Relaxed surfaces of CuS2 (Pa-3)

Miller indices refer to the conventional cell with roughly a = 5.8 Å. A slab's termination, or an adsorbate's site, needn't be the most stable one. Unless it was free, the lattice is the bulk crystal's, which may come from another functional.

A (100) slab (8 Cu and 16 S atoms), relaxed in r2SCAN:
24
Lattice="5.7847 0 0 0 5.7847 0 0 0 23.9846" pbc="T T F"
S 2.261 2.202 7.048
S 0.632 5.095 7.048
Cu 0.096 2.88 7.796
Cu 2.797 5.773 7.796
S 5.192 0.556 8.105
S 3.485 3.448 8.105
S 2.293 0.646 10.012
S 0.6 3.538 10.012
Cu 5.772 0.041 10.533
Cu 2.906 2.934 10.533
S 5.195 2.351 11.143
S 3.482 5.243 11.143
S 2.303 2.351 12.841
S 0.59 5.243 12.841
Cu 2.879 0.041 13.452
Cu 0.013 2.934 13.452
S 5.185 0.646 13.973
S 3.492 3.538 13.973
S 2.299 0.556 15.88
S 0.593 3.448 15.88
Cu 2.988 2.88 16.188
Cu 5.689 5.773 16.188
S 5.153 2.202 16.937
S 3.524 5.095 16.937

A (210) slab (16 Cu and 32 S atoms), relaxed in r2SCAN with the first 24 atoms held:
48
Lattice="5.7847 0 0 0 12.9351 0 0 0 26.8258" pbc="T T F"
Cu 0 1.294 11.212
Cu 2.892 7.761 11.212
S 3.476 1.032 11.995
S 5.201 7.5 11.995
S 3.476 4.391 12.244
S 5.201 10.858 12.244
Cu 0 5.174 12.505
Cu 2.892 11.642 12.505
S 2.309 5.957 12.766
S 0.584 12.425 12.766
S 0.584 2.848 13.015
S 2.309 9.316 13.015
Cu 2.892 2.587 13.799
Cu 0 9.055 13.799
S 5.201 2.326 14.582
S 3.476 8.793 14.582
S 5.201 5.684 14.831
S 3.476 12.152 14.831
Cu 0 0 15.092
Cu 2.892 6.468 15.092
S 2.309 0.783 15.353
S 0.584 7.251 15.353
S 2.309 4.142 15.602
S 0.584 10.609 15.602
S 3.585 1.639 7.264
S 2.263 3.114 7.722
S 0.741 12.877 7.75
Cu 0.059 2.11 7.87
Cu 2.938 12.819 8.738
S 5.244 12.382 9.278
S 3.565 9.376 9.629
S 5.147 3.19 9.711
Cu 2.765 3.676 10.021
Cu 0 10.221 10.053
S 2.349 10.955 10.071
S 0.644 4.685 10.233
S 0.639 8.002 10.438
S 2.23 1.425 10.458
Cu 5.776 3.792 16.283
Cu 2.935 10.462 16.298
S 5.127 10.079 17.143
S 3.529 3.62 17.161
S 5.205 0.703 17.465
Cu 2.862 1.369 17.526
S 0.687 2.226 17.939
S 2.345 11.958 18.274
Cu 5.648 11.724 18.609
S 3.677 11.549 19.75

A (201) slab (16 Cu and 32 S atoms), relaxed in r2SCAN:
48
Lattice="5.7847 0 0 0 12.9351 0 0 0 24.7609" pbc="T T F"
S 2.104 1.067 7.027
S 0.711 8.655 7.761
Cu 0.132 1.544 8.076
S 5.152 7.178 8.131
S 0.654 3.71 8.347
S 3.446 1.638 8.447
Cu 2.914 7.913 8.364
S 2.299 11.307 8.852
Cu 2.846 3.822 9.296
Cu 0.197 10.354 9.319
S 3.562 9.797 9.376
S 2.281 6.116 9.632
S 5.169 4.18 9.858
S 0.561 0.842 10.214
Cu 2.894 0.074 10.392
Cu 5.706 6.494 10.405
S 5.213 12.147 10.651
S 0.613 8.746 11.031
S 3.44 6.709 11.215
S 2.258 3.352 11.563
Cu 2.908 9.08 11.738
Cu 5.744 2.593 11.753
S 3.449 1.78 12.026
S 2.305 11.43 12.182
S 5.198 9.266 12.579
S 0.557 5.981 12.735
Cu 2.851 5.168 13.008
Cu 0.015 11.616 13.023
S 5.151 4.409 13.198
S 0.548 1.052 13.546
S 3.506 11.95 13.73
S 2.321 8.549 14.11
Cu 2.813 1.267 14.356
Cu 0.001 7.687 14.369
S 3.453 6.919 14.547
S 2.277 3.581 14.902
S 5.173 1.645 15.129
Cu 3.089 10.342 15.442
S 0.669 10.899 15.385
Cu 5.739 3.939 15.465
S 5.192 9.39 15.909
S 0.554 6.123 16.314
S 3.546 4.051 16.414
Cu 0.021 12.783 16.397
S 2.259 0.583 16.63
Cu 3.024 6.217 16.685
S 3.603 12.041 17
S 4.996 6.694 17.734

A (511) slab (40 Cu and 80 S atoms), relaxed in r2SCAN with the first 60 atoms held:
120
Lattice="8.1808 0 0 4.0904 21.2545 0 0 0 27.7341" pbc="T T F"
S 2.045 10.006 11.309
S 8.181 16.38 11.298
S 2.871 4.958 11.523
Cu 4.09 7.085 11.528
Cu 8.181 7.085 11.528
S 5.31 9.212 11.533
S 3.265 15.585 11.523
Cu 6.136 17.712 11.528
Cu 10.226 17.712 11.528
S 9.006 19.839 11.533
S 6.136 4.164 11.748
S 4.09 19.045 11.758
S 6.136 6.07 12.422
S 4.09 12.444 12.412
S 6.961 1.022 12.636
Cu 4.09 3.149 12.641
Cu 8.181 3.149 12.641
S 1.22 5.276 12.647
S 7.355 11.649 12.636
Cu 6.136 13.776 12.641
Cu 10.226 13.776 12.641
S 4.916 15.903 12.647
S 2.045 0.228 12.861
S 8.181 15.109 12.871
S 2.045 2.134 13.535
S 8.181 8.508 13.525
S 3.265 7.713 13.75
S 6.961 18.34 13.75
S 5.31 1.34 13.76
Cu 2.045 9.84 13.755
Cu 6.136 9.84 13.755
S 9.006 11.967 13.76
Cu 4.09 20.467 13.755
Cu 8.181 20.467 13.755
S 4.09 11.173 13.984
S 10.226 17.546 13.974
S 4.09 4.572 14.638
S 10.226 19.453 14.648
S 7.355 3.777 14.863
Cu 2.045 5.904 14.868
Cu 6.136 5.904 14.868
S 4.916 8.031 14.873
S 2.871 14.404 14.863
Cu 4.09 16.531 14.868
Cu 8.181 16.531 14.868
S 5.31 18.658 14.873
S 8.181 7.237 15.098
S 6.136 13.61 15.088
S 8.181 0.636 15.751
S 6.136 15.517 15.762
Cu 2.045 1.968 15.981
Cu 6.136 1.968 15.981
S 0.826 4.095 15.986
S 6.961 10.468 15.976
Cu 4.09 12.595 15.981
Cu 8.181 12.595 15.981
S 9.401 14.722 15.986
S 7.355 21.096 15.976
S 4.09 3.301 16.211
S 2.045 9.674 16.201
S 11.107 20.286 7.041
S 6.22 19.667 7.386
Cu 8.173 0.748 7.882
S 2.179 0.357 7.981
S 9.41 20.654 8.093
S 7.101 16.642 8.168
Cu 8.177 18.702 8.333
Cu 4.194 18.788 8.306
S 10.293 15.741 8.418
S 4.055 2.998 9.038
S 10.273 17.703 8.953
S 5.356 16.941 9.203
S 3.003 12.698 9.259
S 7.241 2.113 9.356
Cu 8.283 14.954 9.419
S 6.214 11.872 9.498
Cu 4.07 14.826 9.453
S 6.196 13.831 10.062
S 4.07 20.334 10.201
S 9.437 13.021 10.27
Cu 6.078 0.321 10.387
Cu 2.037 0.391 10.421
S 0.734 2.463 10.448
S 6.997 8.828 10.406
S 4.07 1.748 10.528
Cu 4.188 11.093 10.531
S 7.308 19.515 10.483
S 2.073 8.06 10.638
Cu 8.135 10.945 10.554
S 10.178 11.608 16.851
Cu 8.182 8.634 16.985
S 8.221 18.041 17.001
Cu 6.085 19.227 16.991
Cu 10.291 19.357 16.977
S 4.964 0.164 17.098
S 2.871 6.753 17.113
Cu 4.101 8.788 17.137
S 5.32 10.846 17.113
S 11.476 17.247 17.251
S 4.121 20.583 17.33
Cu 4.291 5.12 17.43
S 6.325 5.84 17.486
S 6.185 7.85 17.932
S 4.148 14.139 18.046
Cu 10.223 15.383 18.071
Cu 6.223 15.468 18.088
S 9.35 6.975 18.241
S 5.041 17.522 18.281
S 7.396 13.372 18.36
S 8.246 16.688 18.517
Cu 10.302 11.676 19.248
S 9.152 13.716 19.345
S 3.28 9.589 19.369
Cu 6.133 11.609 19.42
S 4.155 12.873 19.633
Cu 9.542 8.364 19.862
Cu 6.757 8.587 19.921
S 8.221 11.063 20.329
S 4.961 9.867 20.526
S 8.269 9.246 21.397
